Cubic CuZn6 from first principles

This crystal was derived from RuZn6 (Fm-3m; itself a constructed crystal) by replacing Ru by Cu.

We optimised the atoms and lattice with plane-wave r2SCAN in our DFT code, keeping the symmetry. We then ran the hybrid HISS (our DFT code) on the result. For comparison we relaxed it with PBEsol (our DFT code) and the machine-learned potential PET-MAD-S 1.6.

Computing times, on virtual CPUs of a shared Intel Xeon server
Method | k-points | One run
r2SCAN (our DFT code) | 8×8×8 | 50 s on 1 CPU
PBEsol (our DFT code) | 8×8×8 | 24 s on 1 CPU
rSCAN (GPAW) | 8×8×8 | not given
TM (VASP) | 8×8×8 | not given
HSE06 (our DFT code) | 7×7×7 | 76 s on 4 CPUs
HISS (our DFT code) | 7×7×7 | 76 s on 4 CPUs
PET-MAD-S 1.6 | n/a | under 1 s on 1 CPU
One run is the wall time to compute the 7-atom cell from scratch, at fixed geometry with those k-points, plus any analysis of its bands, orbitals and charges, which differs between methods.

HISS tends to make a metal's bands too wide and its moments too large, so a GGA is often nearer to measurement. HISS is a doubly range-separated hybrid on PBE, with exact exchange only at middle range. The density of states is a broadened average over interpolated bands, and can be 20% or more from the value at the Fermi level itself.

Formation energy (eV/atom): r2SCAN gives 0.051, PBEsol gives 0.056, PET-MAD-S 1.6 gives 0.002
Volume per atom (Å³): r2SCAN gives 14.69, PBEsol gives 14.51, PET-MAD-S 1.6 gives 14.71
Bulk modulus (GPa): PET-MAD-S 1.6 gives 86
Density of states at E_F (states/eV per atom): r2SCAN gives 0.30, PBEsol gives 0.31, HISS gives 0.23
Highest phonon at Γ (cm⁻¹): PBEsol gives 246, PET-MAD-S 1.6 gives 249

It has no band gap in r2SCAN, and the states at the Fermi level are mainly Zn p and Zn s. It has none in HSE06 or HISS either.

At 0 K, PET-MAD-S 1.6 finds no imaginary vibration in a supercell of 56 atoms. In r2SCAN it is unstable against its elements.

{"space_group": "Fm-3m (No. 225)", "abc_angstrom": [7.437, 7.437, 7.437], "angles": [90, 90, 90], "sites": [["Zn", "24d", 0, 0.25, 0.25], ["Cu", "4a", 0, 0, 0]]}